Relaxed crystal structures

YFe2Si2 (I4/mmm), relaxed in PBE:
{"group": "I4/mmm", "cell": {"a": 3.938, "c": 9.637}, "sites": [["Y", "2a", 0, 0, 0], ["Fe", "4d", 0, 0.5, 0.25], ["Si", "4e", 0, 0, 0.3676]]}

Ti2BeSi2 (Immm), relaxed in PBE:
{"group": "Immm", "cell": {"a": 7.494, "b": 5.048, "c": 3.612}, "sites": [["Be", "2a", 0, 0, 0], ["Ti", "4f", 0.2005, 0.5, 0], ["Si", "4h", 0, 0.2643, 0.5]]}

Sc2VSi2 (Immm), relaxed in PBE:
{"group": "Immm", "cell": {"a": 8.121, "b": 5.415, "c": 4.016}, "sites": [["V", "2a", 0, 0, 0], ["Sc", "4f", 0.2023, 0.5, 0], ["Si", "4h", 0, 0.275, 0.5]]}

NbCo2Si2 (I4/mmm), relaxed in PBE:
{"group": "I4/mmm", "cell": {"a": 3.628, "c": 9.769}, "sites": [["Nb", "2a", 0, 0, 0], ["Co", "4d", 0, 0.5, 0.25], ["Si", "4e", 0, 0, 0.3811]]}
